Relaxed structures: RbRhSe2

In RbRhSe2, every Rb atom was replaced by Na or K. Each began in the structure of RbRhSe2, and the atoms and the lattice relaxed within its symmetry.

RbRhSe2 (R-3m), relaxed in rev-vdW-DF2 (VASP):
{"group": "R-3m", "cell": {"a": 3.899, "c": 21.819}, "sites": [["Rb", "3a", 0, 0, 0], ["Rh", "3b", 0, 0, 0.5], ["Se", "6c", 0, 0, 0.2209]]}

RbRhSe2 (R-3m), relaxed in r2SCAN-L (VASP):
{"group": "R-3m", "cell": {"a": 3.903, "c": 22.051}, "sites": [["Rb", "3a", 0, 0, 0], ["Rh", "3b", 0, 0, 0.5], ["Se", "6c", 0, 0, 0.2214]]}

NaRhSe2 (R-3m), relaxed in rev-vdW-DF2 (VASP):
{"group": "R-3m", "cell": {"a": 3.794, "c": 19.644}, "sites": [["Na", "3a", 0, 0, 0], ["Rh", "3b", 0, 0, 0.5], ["Se", "6c", 0, 0, 0.2305]]}

NaRhSe2 (R-3m), relaxed in r2SCAN-L (VASP):
{"group": "R-3m", "cell": {"a": 3.797, "c": 19.615}, "sites": [["Na", "3a", 0, 0, 0], ["Rh", "3b", 0, 0, 0.5], ["Se", "6c", 0, 0, 0.2317]]}

KRhSe2 (R-3m), relaxed in rev-vdW-DF2 (VASP):
{"group": "R-3m", "cell": {"a": 3.872, "c": 21.045}, "sites": [["K", "3a", 0, 0, 0], ["Rh", "3b", 0, 0, 0.5], ["Se", "6c", 0, 0, 0.2237]]}

KRhSe2 (R-3m), relaxed in r2SCAN-L (VASP):
{"group": "R-3m", "cell": {"a": 3.876, "c": 21.264}, "sites": [["K", "3a", 0, 0, 0], ["Rh", "3b", 0, 0, 0.5], ["Se", "6c", 0, 0, 0.2243]]}

KRhSe2 (R-3m), held on the lattice of RbRhSe2, relaxed in r2SCAN (VASP):
{"group": "R-3m", "cell": {"a": 3.88, "c": 22.193}, "sites": [["K", "3a", 0, 0, 0], ["Rh", "3b", 0, 0, 0.5], ["Se", "6c", 0, 0, 0.2219]]}

KRhSe2 (R-3m), held on the lattice of RbRhSe2, relaxed in PBEsol (Quantum ESPRESSO):
{"group": "R-3m", "cell": {"a": 3.873, "c": 21.555}, "sites": [["K", "3a", 0, 0, 0], ["Rh", "3b", 0, 0, 0.5], ["Se", "6c", 0, 0, 0.221]]}

KRhSe2 (R-3m), held on the lattice of RbRhSe2, relaxed in rev-vdW-DF2 (VASP):
{"group": "R-3m", "cell": {"a": 3.899, "c": 21.82}, "sites": [["K", "3a", 0, 0, 0], ["Rh", "3b", 0, 0, 0.5], ["Se", "6c", 0, 0, 0.2221]]}

KRhSe2 (R-3m), held on the lattice of RbRhSe2, relaxed in r2SCAN-L (VASP):
{"group": "R-3m", "cell": {"a": 3.904, "c": 22.055}, "sites": [["K", "3a", 0, 0, 0], ["Rh", "3b", 0, 0, 0.5], ["Se", "6c", 0, 0, 0.2227]]}
